Relaxed point defects in Sn3Hf2O10 (Cmmm)

Each is one defect in a periodic cell, named by the atoms that it adds and removes. Nearby atoms may have rearranged, and its site needn't be the most stable one. Unless it was free, the lattice is the bulk crystal's, which may come from another functional.

One O vacancy (Hf16O79Sn24, charge +2), loosely relaxed in r2SCAN:
119
Lattice="0 6.78 -6.4162 0 -6.78 -6.4162 -16.949 -3.39 0" pbc="T T T"
O -16.885 -4.708 -11.229
Sn -13.574 -3.596 -11.229
O -10.151 -2.078 -11.229
O -3.367 -2.076 -11.229
O -6.807 -1.322 -11.229
Sn -3.379 -0.004 -11.229
O -0.016 1.327 -11.229
O -14.866 -3.264 -9.689
O -12.276 -3.27 -9.693
O -11.588 -0.038 -9.654
Hf -10.137 -3.396 -9.629
O -8.094 -3.404 -9.621
O -5.442 -3.395 -9.625
Sn -3.38 -3.393 -9.625
O -1.302 -3.393 -9.628
O -15.573 -0.034 -9.645
O -8.903 0.002 -9.618
Hf -6.781 -0.005 -9.624
O -4.705 -0.004 -9.627
O -2.059 -0.013 -9.624
Sn -0.011 0.004 -9.631
Sn -13.572 0.237 -9.469
O -13.57 -5.366 -8.173
Sn -13.573 -3.302 -8.058
Sn -16.947 -6.791 -8.033
Hf -10.183 -6.798 -8.038
O -6.788 -5.469 -8.021
O -16.883 -4.715 -8.033
O -10.24 -4.724 -8.033
O -3.363 -4.712 -8.018
Hf -6.751 -3.396 -8.016
O -16.906 -2.081 -8.023
O -10.212 -2.088 -8.022
O -3.365 -2.077 -8.02
O -13.583 -1.258 -8.046
O -6.797 -1.323 -8.022
Sn -16.946 -0.011 -8.008
Hf -10.183 -0.018 -8.004
Sn -3.377 -0.005 -8.022
O -6.788 1.311 -8.021
O -10.239 2.056 -8.009
O -3.363 2.068 -8.023
Hf -6.752 3.384 -8.025
O -13.571 1.415 -7.868
Sn -13.572 -6.543 -6.572
O -15.573 -6.814 -6.397
O -11.588 -6.817 -6.388
O -8.903 -6.777 -6.425
Hf -6.781 -6.784 -6.418
O -4.705 -6.784 -6.416
O -2.059 -6.793 -6.418
Sn -0.011 -6.777 -6.41
O -14.867 -3.438 -6.435
O -12.28 -3.431 -6.431
Hf -10.159 -3.409 -6.418
O -8.103 -3.408 -6.422
O -5.442 -3.394 -6.41
Sn -3.375 -3.393 -6.417
O -1.278 -3.381 -6.428
Sn -13.571 -0.068 -6.392
O -15.621 -0.022 -6.412
O -11.53 -0.035 -6.41
O -8.884 -0.008 -6.427
Hf -6.77 -0.005 -6.417
O -4.695 -0.008 -6.414
O -2.051 -0.01 -6.422
Sn -0.001 -0.009 -6.42
Hf -10.137 3.384 -6.412
O -8.094 3.375 -6.42
O -5.442 3.385 -6.416
Sn -3.38 3.387 -6.416
O -1.302 3.387 -6.413
O -14.867 3.517 -6.352
O -12.275 3.509 -6.348
Hf -10.169 -6.794 -4.814
O -13.589 -5.54 -4.812
O -6.803 -5.47 -4.813
O -16.9 -4.719 -4.813
O -10.224 -4.725 -4.812
O -3.349 -4.71 -4.813
Sn -13.579 -3.402 -4.812
Hf -6.766 -3.396 -4.812
Sn -0.007 -3.39 -4.812
O -16.911 -2.089 -4.813
O -10.201 -2.094 -4.813
O -3.345 -2.078 -4.813
O -13.583 -1.37 -4.813
O -6.805 -1.323 -4.813
Hf -10.176 -0.02 -4.813
Sn -3.365 -0.005 -4.813
O -13.578 1.22 -4.813
O -6.795 1.311 -4.813
O -10.229 2.06 -4.813
O -3.365 2.066 -4.812
Hf -6.753 3.385 -4.812
Sn -0.006 3.378 -4.813
O -14.867 -3.437 -3.19
O -12.281 -3.43 -3.194
Hf -10.159 -3.408 -3.206
O -8.103 -3.408 -3.203
O -5.442 -3.394 -3.215
Sn -3.375 -3.393 -3.208
O -1.278 -3.381 -3.197
Sn -13.571 -0.069 -3.233
O -15.622 -0.022 -3.213
O -11.53 -0.035 -3.216
O -8.884 -0.008 -3.199
Hf -6.77 -0.005 -3.209
O -4.695 -0.008 -3.212
O -2.051 -0.01 -3.204
Sn -0.001 -0.009 -3.206
O -16.883 -4.715 -1.593
Sn -13.573 -3.301 -1.567
O -16.907 -2.081 -1.602
O -10.212 -2.088 -1.603
O -3.365 -2.077 -1.606
O -13.584 -1.257 -1.579
O -6.797 -1.323 -1.604
Sn -3.377 -0.005 -1.604

One O vacancy (Hf16O79Sn24, charge +1, atomic moments summing to 0.7 μB), loosely relaxed in r2SCAN:
119
Lattice="0 6.78 -6.4162 0 -6.78 -6.4162 -16.949 -3.39 0" pbc="T T T"
O -16.907 -4.706 -11.229
Sn -13.571 -3.49 -11.228
O -10.147 -2.078 -11.229
O -3.375 -2.076 -11.229
O -6.793 -1.324 -11.229
Sn -3.376 -0.005 -11.229
O -0.022 1.321 -11.229
O -14.875 -3.31 -9.653
O -12.262 -3.325 -9.653
Hf -10.146 -3.393 -9.627
O -8.088 -3.404 -9.622
O -5.442 -3.396 -9.625
Sn -3.381 -3.393 -9.625
O -1.31 -3.387 -9.627
O -15.621 -0.03 -9.638
O -11.532 -0.034 -9.647
O -8.874 0.003 -9.616
Hf -6.777 -0.006 -9.624
O -4.7 -0.004 -9.627
O -2.062 -0.013 -9.624
Sn -0.008 0.003 -9.627
Sn -13.571 0.084 -9.578
O -13.57 -5.428 -8.061
Hf -10.184 -6.79 -8.029
O -6.777 -5.47 -8.022
O -16.908 -4.71 -8.026
O -10.211 -4.716 -8.026
O -3.373 -4.713 -8.02
Sn -13.574 -3.353 -8.03
Hf -6.757 -3.398 -8.017
Sn -0.002 -3.394 -8.028
O -16.936 -2.076 -8.021
O -10.184 -2.081 -8.021
O -3.378 -2.076 -8.021
O -13.577 -1.296 -8.026
O -6.786 -1.325 -8.021
Hf -10.184 -0.01 -8.013
Sn -3.377 -0.005 -8.021
O -6.777 1.31 -8.02
O -13.57 1.351 -7.981
O -10.212 2.064 -8.015
O -3.373 2.067 -8.021
Hf -6.757 3.382 -8.024
Sn -0.002 3.386 -8.013
Sn -13.571 -6.696 -6.463
O -15.621 -6.81 -6.403
O -11.532 -6.813 -6.396
O -8.874 -6.777 -6.426
Hf -6.777 -6.786 -6.418
O -4.7 -6.784 -6.416
O -2.062 -6.793 -6.419
Sn -0.008 -6.777 -6.414
O -14.881 -3.404 -6.423
O -12.263 -3.397 -6.421
Hf -10.167 -3.4 -6.417
O -8.096 -3.405 -6.421
O -5.444 -3.396 -6.411
Sn -3.383 -3.392 -6.417
O -1.306 -3.381 -6.425
O -15.628 -0.006 -6.415
Sn -13.568 -0.026 -6.412
O -11.518 -0.013 -6.413
O -8.873 -0.002 -6.423
Hf -6.775 -0.007 -6.417
O -4.697 -0.008 -6.415
O -2.059 -0.009 -6.42
Sn -0.002 -0.003 -6.417
Hf -10.146 3.387 -6.415
O -8.089 3.376 -6.419
O -5.442 3.384 -6.416
Sn -3.381 3.387 -6.416
O -1.309 3.393 -6.414
O -14.876 3.471 -6.387
O -12.263 3.455 -6.387
Hf -10.165 -6.787 -4.813
O -13.577 -5.471 -4.813
O -6.789 -5.47 -4.813
O -16.93 -4.711 -4.812
O -10.194 -4.717 -4.813
O -3.363 -4.712 -4.813
Sn -13.578 -3.375 -4.812
Hf -6.771 -3.398 -4.812
Sn -0.017 -3.389 -4.812
O -16.934 -2.077 -4.812
O -10.182 -2.083 -4.813
O -3.365 -2.077 -4.813
O -13.58 -1.327 -4.813
O -6.795 -1.324 -4.813
Hf -10.18 -0.009 -4.813
Sn -3.37 -0.005 -4.813
O -13.576 1.282 -4.813
O -6.785 1.31 -4.813
O -10.202 2.067 -4.813
O -3.372 2.066 -4.813
Hf -6.756 3.383 -4.812
Sn -0.002 3.387 -4.812
O -14.881 -3.404 -3.201
O -12.263 -3.396 -3.204
Hf -10.167 -3.4 -3.208
O -8.096 -3.404 -3.204
O -5.444 -3.396 -3.214
Sn -3.383 -3.392 -3.208
O -1.306 -3.381 -3.2
O -15.628 -0.006 -3.21
Sn -13.568 -0.026 -3.214
O -11.518 -0.013 -3.214
O -8.873 -0.002 -3.203
Hf -6.775 -0.007 -3.208
O -4.697 -0.008 -3.211
O -2.059 -0.009 -3.206
Sn -0.002 -0.003 -3.208
O -16.908 -4.71 -1.599
Sn -13.574 -3.353 -1.595
O -16.937 -2.076 -1.604
O -10.184 -2.081 -1.605
O -3.378 -2.076 -1.605
O -13.577 -1.296 -1.599
O -6.786 -1.325 -1.605
Sn -3.377 -0.005 -1.605

One Hf vacancy (Hf15O80Sn24, charge -4), loosely relaxed in r2SCAN:
119
Lattice="0 6.78 -6.4162 0 -6.78 -6.4162 -16.949 -3.39 0" pbc="T T T"
O -16.918 -4.71 -11.229
Sn -13.583 -3.392 -11.228
O -16.923 -2.073 -11.229
O -10.236 -2.069 -11.229
O -3.271 -2.063 -11.229
O -13.631 -1.321 -11.229
O -6.788 -1.237 -11.229
Sn -3.376 -0.009 -11.229
Hf -6.78 -0.09 -9.655
O -14.904 -3.393 -9.616
O -12.305 -3.391 -9.626
Hf -10.119 -3.392 -9.624
Sn -3.373 -3.386 -9.625
O -1.286 -3.387 -9.628
O -15.636 0 -9.621
Sn -13.57 -0.005 -9.627
O -11.543 -0.013 -9.646
O -8.906 -0.005 -9.606
O -4.659 0 -9.618
O -2.032 -0.007 -9.634
Sn 0.001 -0.001 -9.624
O -8.242 -3.391 -9.402
O -5.3 -3.389 -9.419
Hf -6.742 -3.388 -8.151
Hf -10.204 -6.783 -8.02
O -13.603 -5.466 -8.016
O -6.776 -5.47 -7.996
O -16.931 -4.707 -8.017
O -10.306 -4.726 -7.993
O -3.227 -4.722 -7.996
Sn -13.561 -3.392 -8.017
Sn -0.015 -3.388 -8.015
O -16.931 -2.071 -8.021
O -10.307 -2.059 -7.992
O -3.23 -2.053 -7.995
O -13.607 -1.318 -8.017
O -6.774 -1.307 -7.997
Hf -10.204 -0.002 -8.021
Sn -3.357 0.002 -8.02
O -13.603 1.314 -8.024
O -6.777 1.31 -8.045
O -10.306 2.054 -8.048
O -3.226 2.058 -8.045
Sn -0.014 3.392 -8.026
Hf -6.742 3.391 -7.891
O -8.242 3.389 -6.639
O -5.299 3.389 -6.622
Hf -6.78 -6.87 -6.387
O -15.636 -6.78 -6.42
Sn -13.57 -6.785 -6.414
O -11.543 -6.794 -6.395
O -8.906 -6.785 -6.435
O -4.659 -6.781 -6.423
O -2.032 -6.787 -6.408
Sn -16.946 -3.388 -6.416
O -14.895 -3.392 -6.419
O -12.279 -3.391 -6.403
Hf -10.115 -3.393 -6.424
O -8.115 -3.39 -6.394
O -5.412 -3.388 -6.388
Sn -3.397 -3.388 -6.419
O -1.292 -3.388 -6.403
O -15.637 0.001 -6.424
Sn -13.571 -0.001 -6.415
O -11.544 0.005 -6.396
O -8.907 0.002 -6.435
O -4.659 0.006 -6.423
O -2.031 0.011 -6.406
Hf -6.78 0.093 -6.388
O -14.904 3.388 -6.424
O -12.305 3.389 -6.414
Hf -10.119 3.388 -6.417
Sn -3.372 3.394 -6.416
O -1.286 3.393 -6.413
Sn -16.947 -6.78 -4.812
Hf -10.159 -6.793 -4.812
O -13.619 -5.465 -4.812
O -6.788 -5.447 -4.813
O -16.919 -4.706 -4.812
O -10.225 -4.718 -4.812
O -3.308 -4.715 -4.812
Sn -13.57 -3.392 -4.812
Hf -6.764 -3.388 -4.812
O -16.914 -2.069 -4.812
O -10.221 -2.069 -4.812
O -3.307 -2.061 -4.812
O -13.624 -1.319 -4.812
O -6.788 -1.329 -4.813
Sn -16.945 0.002 -4.812
Hf -10.16 0.007 -4.812
Sn -3.376 0.014 -4.813
O -6.793 1.239 -4.813
O -13.629 1.315 -4.812
O -10.238 2.063 -4.812
O -3.269 2.069 -4.812
Sn -16.946 -3.388 -3.209
O -14.895 -3.392 -3.205
O -12.279 -3.391 -3.221
Hf -10.115 -3.393 -3.201
O -8.115 -3.39 -3.23
O -5.412 -3.388 -3.236
Sn -3.396 -3.388 -3.206
O -1.292 -3.388 -3.222
O -15.637 0.001 -3.201
Sn -13.572 -0.001 -3.21
O -11.544 0.005 -3.229
O -8.907 0.002 -3.189
O -4.659 0.005 -3.203
O -2.031 0.011 -3.219
Hf -6.78 0.092 -3.237
O -16.93 -4.707 -1.608
Sn -13.561 -3.392 -1.607
O -16.931 -2.07 -1.604
O -10.307 -2.059 -1.633
O -3.23 -2.053 -1.63
O -13.607 -1.318 -1.607
O -6.773 -1.308 -1.628
Sn -3.358 0.002 -1.605
Sn 0.001 -0.001 0

One Hf vacancy (Hf15O80Sn24, charge -3, atomic moments summing to 0.9 μB), loosely relaxed in r2SCAN:
119
Lattice="0 6.78 -6.4162 0 -6.78 -6.4162 -16.949 -3.39 0" pbc="T T T"
O -16.923 -4.709 -11.229
Sn -13.589 -3.392 -11.228
O -16.929 -2.073 -11.229
O -10.222 -2.069 -11.228
O -3.288 -2.062 -11.228
O -13.622 -1.321 -11.229
O -6.775 -1.235 -11.229
Sn -3.377 -0.005 -11.229
O -14.903 -3.392 -9.616
O -12.3 -3.391 -9.627
Hf -10.141 -3.392 -9.629
Sn -3.356 -3.386 -9.629
O -1.284 -3.388 -9.628
Hf -6.781 -0.077 -9.647
O -15.636 0 -9.623
Sn -13.57 -0.005 -9.627
O -11.535 -0.013 -9.644
O -8.897 -0.002 -9.608
O -4.669 0.004 -9.617
O -2.04 -0.005 -9.633
Sn -0.001 -0.001 -9.624
O -8.231 -3.391 -9.406
O -5.303 -3.389 -9.427
Hf -6.745 -3.388 -8.129
Hf -10.202 -6.782 -8.02
O -13.592 -5.466 -8.017
O -6.782 -5.464 -8.002
O -16.937 -4.707 -8.017
O -10.287 -4.722 -8
O -3.254 -4.719 -8.003
Sn -13.565 -3.392 -8.015
Sn -0.009 -3.389 -8.015
O -16.937 -2.071 -8.021
O -10.286 -2.063 -8
O -3.253 -2.056 -8.002
O -13.596 -1.318 -8.018
O -6.782 -1.312 -8.003
Hf -10.202 -0.002 -8.021
Sn -3.359 0.002 -8.02
O -13.593 1.314 -8.024
O -6.783 1.315 -8.04
O -10.287 2.059 -8.04
O -3.254 2.062 -8.038
Sn -0.01 3.391 -8.026
Hf -6.745 3.391 -7.913
O -8.231 3.389 -6.633
O -5.306 3.39 -6.609
Hf -6.781 -6.858 -6.394
O -15.636 -6.78 -6.418
Sn -13.57 -6.785 -6.414
O -11.535 -6.793 -6.398
O -8.897 -6.783 -6.434
O -4.669 -6.777 -6.425
O -2.04 -6.785 -6.409
Sn -16.947 -3.388 -6.416
O -14.893 -3.392 -6.418
O -12.271 -3.39 -6.405
Hf -10.122 -3.392 -6.423
O -8.108 -3.391 -6.396
O -5.416 -3.387 -6.393
Sn -3.393 -3.387 -6.419
O -1.298 -3.389 -6.406
O -15.634 0.001 -6.425
Sn -13.569 -0.001 -6.415
O -11.535 0.005 -6.398
O -8.897 0.002 -6.434
O -4.669 -0.001 -6.424
O -2.039 0.009 -6.408
Hf -6.782 0.08 -6.395
O -14.903 3.388 -6.425
O -12.301 3.389 -6.413
Hf -10.143 3.387 -6.411
Sn -3.356 3.394 -6.41
O -1.284 3.392 -6.412
Hf -10.163 -6.787 -4.812
O -13.608 -5.465 -4.813
O -6.794 -5.452 -4.813
O -16.926 -4.706 -4.812
O -10.214 -4.715 -4.813
O -3.323 -4.713 -4.813
Sn -13.569 -3.392 -4.812
Hf -6.759 -3.388 -4.812
Sn 0 -3.39 -4.812
O -16.919 -2.07 -4.812
O -10.21 -2.07 -4.813
O -3.32 -2.063 -4.813
O -13.613 -1.319 -4.812
O -6.796 -1.324 -4.813
Sn -16.938 0.001 -4.812
Hf -10.162 0.002 -4.813
Sn -3.376 0.01 -4.813
O -6.779 1.236 -4.813
O -13.62 1.316 -4.812
O -10.226 2.064 -4.812
O -3.287 2.068 -4.811
Sn -16.947 -3.388 -3.209
O -14.893 -3.392 -3.207
O -12.271 -3.39 -3.219
Hf -10.122 -3.393 -3.202
O -8.108 -3.391 -3.231
O -5.416 -3.388 -3.232
Sn -3.393 -3.387 -3.206
O -1.298 -3.389 -3.219
O -15.634 0.001 -3.2
Sn -13.57 -0.001 -3.21
O -11.535 0.004 -3.227
O -8.897 0.001 -3.191
O -4.669 -0.001 -3.201
O -2.039 0.009 -3.217
Hf -6.782 0.08 -3.231
O -16.937 -4.707 -1.608
Sn -13.565 -3.392 -1.609
O -16.937 -2.071 -1.604
O -10.285 -2.064 -1.625
O -3.255 -2.057 -1.622
O -13.596 -1.318 -1.607
O -6.782 -1.312 -1.623
Sn -3.359 0.001 -1.605
Sn -0.001 -0.001 -0.001

One Sn vacancy (Hf16O80Sn23, charge -4), loosely relaxed in r2SCAN:
119
Lattice="0 6.78 -6.4162 0 -6.78 -6.4162 -16.949 -3.39 0" pbc="T T T"
O -10.124 -2.065 -11.228
O -3.408 -2.07 -11.228
O -6.718 -1.315 -11.228
O -0.112 -1.322 -11.228
O -13.538 -1.23 -11.228
Sn -3.342 -0.002 -11.228
O -0.11 1.325 -11.228
O -8.806 -0.008 -9.655
Sn -16.915 -3.387 -9.625
Hf -10.255 -3.392 -9.624
O -8.043 -3.392 -9.633
O -5.433 -3.385 -9.606
Sn -3.393 -3.387 -9.623
O -1.353 -3.389 -9.634
Sn -13.571 -0.051 -9.639
O -15.683 0.009 -9.614
O -11.452 0.01 -9.593
Hf -6.763 0 -9.628
O -4.675 -0.003 -9.621
O -2.064 0.002 -9.622
O -14.983 -3.393 -9.499
O -12.108 -3.388 -9.351
Sn -13.621 -3.391 -8.091
O -13.586 1.294 -8.064
Hf -10.139 -6.783 -8.019
O -13.586 -5.485 -7.976
O -6.75 -5.463 -8.016
O -10.022 -4.726 -7.991
O -3.39 -4.711 -8.021
Hf -6.81 -3.387 -8.021
Sn -0.029 -3.388 -8.019
O -10.021 -2.06 -7.99
O -3.386 -2.069 -8.017
O -13.588 -1.296 -7.974
O -6.753 -1.311 -8.016
O -0.131 -1.33 -7.992
Hf -10.139 -0.002 -8.021
Sn -3.343 -0.001 -8.02
O -6.75 1.317 -8.025
O -0.129 1.333 -7.992
O -10.022 2.055 -8.049
O -3.39 2.069 -8.019
Hf -6.809 3.393 -8.018
Sn -0.029 3.392 -8.02
O -12.109 3.389 -6.689
O -11.456 -0.016 -6.45
O -14.983 3.385 -6.539
O -15.683 -6.771 -6.426
Sn -13.572 -6.83 -6.401
O -11.452 -6.771 -6.447
O -8.806 -6.788 -6.386
Hf -6.763 -6.78 -6.412
O -4.675 -6.783 -6.42
O -2.064 -6.778 -6.418
Sn -16.944 -3.388 -6.417
O -14.91 -3.392 -6.409
O -12.241 -3.391 -6.418
Hf -10.217 -3.393 -6.426
O -8.06 -3.39 -6.389
O -5.434 -3.388 -6.429
Sn -3.391 -3.391 -6.417
O -1.351 -3.393 -6.404
O -15.685 -0.009 -6.425
Sn -13.576 0.05 -6.398
O -8.813 0.01 -6.383
Hf -6.775 0.006 -6.414
O -4.687 0.001 -6.427
O -2.077 0.002 -6.396
Sn -16.915 3.393 -6.414
Hf -10.253 3.387 -6.415
O -8.042 3.388 -6.406
O -5.433 3.395 -6.434
Sn -3.392 3.393 -6.418
O -1.353 3.391 -6.405
Hf -10.208 -6.797 -4.812
O -6.718 -5.462 -4.812
O -13.559 -5.416 -4.812
O -10.141 -4.714 -4.812
O -3.412 -4.711 -4.812
Sn -13.572 -3.391 -4.811
Hf -6.762 -3.388 -4.812
Sn 0 -3.408 -4.812
O -10.141 -2.071 -4.812
O -3.412 -2.07 -4.812
O -13.563 -1.367 -4.811
O -6.723 -1.313 -4.812
O -0.05 -1.322 -4.812
Hf -10.22 0.013 -4.812
Sn -3.383 0.001 -4.812
O -13.535 1.231 -4.812
O -6.714 1.32 -4.812
O -0.047 1.324 -4.812
O -10.132 2.06 -4.811
O -3.415 2.072 -4.812
Hf -6.778 3.393 -4.812
Sn -0.005 3.41 -4.812
Sn -16.944 -3.388 -3.206
O -14.91 -3.392 -3.214
O -12.241 -3.391 -3.204
Hf -10.216 -3.393 -3.198
O -8.06 -3.389 -3.234
O -5.433 -3.388 -3.194
Sn -3.391 -3.391 -3.207
O -1.351 -3.393 -3.22
O -15.685 -0.008 -3.199
O -11.456 -0.017 -3.173
O -8.812 0.009 -3.241
Hf -6.775 0.005 -3.21
O -4.687 0 -3.198
O -2.077 0.002 -3.228
Sn -13.576 0.05 -3.226
O -10.023 -2.06 -1.633
O -3.386 -2.069 -1.607
O -13.588 -1.297 -1.649
O -6.752 -1.311 -1.607
O -0.131 -1.33 -1.631
Sn -3.343 -0.001 -1.604
O -0.13 1.333 -1.631
Sn -13.624 -3.392 -1.533

One Sn vacancy (Hf16O80Sn23, charge -3, atomic moments summing to 0.8 μB), loosely relaxed in r2SCAN:
119
Lattice="0 6.78 -6.4162 0 -6.78 -6.4162 -16.949 -3.39 0" pbc="T T T"
Sn -16.933 -3.387 -12.828
O -10.131 -2.064 -11.228
O -3.397 -2.069 -11.228
O -13.539 -1.255 -11.228
O -6.729 -1.314 -11.228
O -0.091 -1.322 -11.228
Sn -3.355 -0.001 -11.229
O -0.088 1.326 -11.228
Sn -16.933 -3.387 -9.627
Hf -10.249 -3.392 -9.627
O -8.051 -3.391 -9.631
O -5.433 -3.385 -9.609
Sn -3.391 -3.387 -9.623
O -1.343 -3.391 -9.629
O -15.673 0.004 -9.62
Sn -13.576 -0.036 -9.63
O -11.476 0.004 -9.6
O -8.823 -0.007 -9.649
Hf -6.77 0 -9.627
O -4.681 -0.002 -9.62
O -2.066 0.003 -9.623
O -14.963 -3.392 -9.537
O -12.115 -3.39 -9.367
Sn -13.599 -3.394 -8.081
Hf -10.149 -6.782 -8.02
O -13.602 -5.481 -7.991
O -6.756 -5.463 -8.016
O -10.042 -4.726 -7.992
O -3.382 -4.71 -8.021
Hf -6.806 -3.387 -8.024
Sn -0.02 -3.388 -8.019
O -10.041 -2.059 -7.991
O -3.378 -2.068 -8.018
O -13.606 -1.304 -7.989
O -6.759 -1.311 -8.016
O -0.094 -1.326 -8.002
Hf -10.149 -0.002 -8.021
Sn -3.352 0 -8.019
O -13.602 1.298 -8.049
O -6.756 1.317 -8.024
O -0.09 1.329 -8.002
O -10.041 2.054 -8.048
O -3.382 2.07 -8.019
Hf -6.806 3.393 -8.015
Sn -0.02 3.392 -8.02
O -12.115 3.389 -6.672
O -14.961 3.385 -6.497
O -15.673 -6.777 -6.419
Sn -13.576 -6.816 -6.411
O -11.476 -6.777 -6.44
O -8.823 -6.787 -6.391
Hf -6.77 -6.78 -6.413
O -4.681 -6.782 -6.42
O -2.065 -6.777 -6.417
Sn -16.941 -3.388 -6.416
O -14.9 -3.393 -6.415
O -12.245 -3.392 -6.412
Hf -10.203 -3.393 -6.425
O -8.064 -3.39 -6.391
O -5.433 -3.387 -6.429
Sn -3.389 -3.39 -6.417
O -1.341 -3.39 -6.409
O -15.676 -0.002 -6.418
Sn -13.58 0.032 -6.408
O -11.479 -0.01 -6.442
O -8.827 0.009 -6.39
Hf -6.777 0.007 -6.414
O -4.687 0.001 -6.423
O -2.069 0.002 -6.403
Hf -10.249 3.388 -6.413
O -8.05 3.389 -6.408
O -5.433 3.395 -6.43
Sn -3.391 3.393 -6.418
O -1.343 3.389 -6.411
Hf -10.201 -6.796 -4.812
O -6.728 -5.462 -4.812
O -13.564 -5.434 -4.812
O -10.15 -4.715 -4.812
O -3.402 -4.71 -4.812
Sn -13.57 -3.393 -4.811
Hf -6.759 -3.387 -4.812
Sn -0.007 -3.4 -4.812
O -10.149 -2.071 -4.812
O -3.4 -2.069 -4.812
O -13.57 -1.351 -4.812
O -6.733 -1.312 -4.812
O -0.034 -1.32 -4.812
Hf -10.208 0.011 -4.812
Sn -3.376 0.002 -4.812
O -13.535 1.253 -4.812
O -6.725 1.319 -4.812
O -0.032 1.323 -4.812
O -10.139 2.059 -4.812
O -3.402 2.072 -4.812
Hf -6.783 3.393 -4.812
Sn -0.011 3.403 -4.812
Sn -16.941 -3.388 -3.208
O -14.9 -3.393 -3.208
O -12.245 -3.392 -3.211
Hf -10.202 -3.393 -3.199
O -8.064 -3.39 -3.232
O -5.433 -3.387 -3.195
Sn -3.389 -3.389 -3.207
O -1.341 -3.389 -3.215
O -15.676 -0.002 -3.205
Sn -13.581 0.032 -3.215
O -11.479 -0.011 -3.182
O -8.827 0.008 -3.235
Hf -6.777 0.006 -3.21
O -4.687 0.001 -3.201
O -2.069 0.002 -3.221
O -10.041 -2.059 -1.633
O -3.378 -2.068 -1.606
O -13.606 -1.305 -1.634
O -6.759 -1.311 -1.607
O -0.093 -1.325 -1.621
Sn -3.352 0 -1.605
O -0.089 1.329 -1.621
Sn -13.599 -3.394 -1.541

One interstitial O atom (Hf16O81Sn24, charge -2), loosely relaxed in r2SCAN:
121
Lattice="0 6.78 -6.4162 0 -6.78 -6.4162 -16.949 -3.39 0" pbc="T T T"
Sn -13.613 -3.424 -11.245
O -10.193 -2.088 -11.222
O -3.407 -2.058 -11.228
O -13.599 -1.342 -11.233
O -6.767 -1.305 -11.235
O -0.006 -1.307 -11.225
Sn -3.385 0.018 -11.228
O -0.001 1.324 -11.233
O -8.09 -3.605 -9.807
O -12.279 -3.592 -9.744
Sn -16.923 -3.379 -9.619
O -14.874 -3.388 -9.601
O -5.498 -3.355 -9.575
Sn -3.451 -3.373 -9.613
O -1.352 -3.386 -9.634
Hf -10.177 -3.321 -9.554
O -15.665 0.009 -9.633
Sn -13.578 -0.02 -9.622
O -11.515 -0.011 -9.629
O -8.861 -0.03 -9.638
Hf -6.775 0.01 -9.622
O -4.672 0.019 -9.617
O -2.048 0.019 -9.639
Hf -10.194 -6.821 -8.021
O -13.583 -5.464 -8.02
O -6.83 -5.425 -8.02
O -10.174 -4.752 -8.02
O -3.373 -4.7 -8.02
Sn -13.4 -3.352 -8.021
Sn -0.049 -3.381 -8.02
Hf -7.086 -3.288 -8.02
O -9.017 -2.257 -8.02
O -11.231 -2.19 -8.021
O -3.345 -2.054 -8.021
O -13.754 -1.31 -8.02
O -6.632 -1.279 -8.02
O -0.038 -1.311 -8.02
Hf -10.171 -0.342 -8.02
Sn -3.349 0.011 -8.02
O -13.606 1.305 -8.02
O -6.784 1.333 -8.02
O -0.034 1.329 -8.02
O -10.17 1.982 -8.02
O -3.335 2.082 -8.02
Hf -6.806 3.413 -8.02
Sn -0.004 3.393 -8.02
O -5.498 -3.355 -6.465
Hf -10.177 -3.321 -6.487
O -5.423 3.396 -6.463
O -15.666 -6.782 -6.43
Sn -13.582 -6.781 -6.421
O -11.527 -6.816 -6.422
O -8.868 -6.805 -6.414
O -4.699 -6.766 -6.424
O -2.069 -6.77 -6.412
Sn -0.011 -6.775 -6.417
Hf -6.803 -6.725 -6.422
Sn -16.923 -3.379 -6.422
O -14.873 -3.389 -6.44
Sn -3.451 -3.373 -6.428
O -1.352 -3.386 -6.407
O -15.665 0.008 -6.408
Sn -13.578 -0.021 -6.419
O -11.515 -0.012 -6.412
O -8.86 -0.03 -6.403
Hf -6.775 0.01 -6.419
O -4.672 0.019 -6.424
O -2.048 0.019 -6.401
Hf -10.17 3.288 -6.416
O -14.911 3.381 -6.435
O -12.273 3.361 -6.422
O -8.085 3.384 -6.411
Sn -3.384 3.404 -6.42
O -1.324 3.404 -6.409
O -12.279 -3.591 -6.297
O -8.09 -3.605 -6.233
Hf -10.199 -6.778 -4.815
O -13.651 -5.501 -4.792
O -6.687 -5.47 -4.782
O -10.201 -4.725 -4.842
O -3.409 -4.689 -4.818
Sn -13.614 -3.424 -4.795
Hf -6.716 -3.382 -4.809
Sn -0.014 -3.381 -4.821
O -10.193 -2.088 -4.819
O -3.407 -2.058 -4.813
O -13.599 -1.342 -4.807
O -6.767 -1.306 -4.805
O -0.005 -1.307 -4.815
Hf -10.199 0.002 -4.81
Sn -3.385 0.017 -4.813
O -13.652 1.279 -4.833
O -6.687 1.31 -4.843
O 0 1.324 -4.808
O -10.201 2.054 -4.783
O -3.408 2.091 -4.806
Hf -6.715 3.398 -4.815
Sn -0.014 3.399 -4.803
Hf -10.17 -3.492 -3.208
O -14.911 -3.4 -3.19
O -12.273 -3.419 -3.202
O -8.085 -3.396 -3.213
O -5.423 -3.385 -3.161
Sn -3.384 -3.376 -3.204
O -1.324 -3.376 -3.215
O -15.666 -0.001 -3.194
Sn -13.582 0 -3.204
O -11.527 -0.035 -3.203
O -8.868 -0.025 -3.211
O -4.7 0.014 -3.201
O -2.069 0.01 -3.213
Sn -0.011 0.005 -3.207
Hf -6.803 0.055 -3.203
Sn -13.568 -3.404 -1.604
O -10.18 -2.127 -1.604
O -3.347 -2.054 -1.604
O -13.61 -1.33 -1.604
O -6.765 -1.285 -1.604
O -0.031 -1.313 -1.604
Sn -3.386 0.013 -1.605
O -0.033 1.322 -1.604
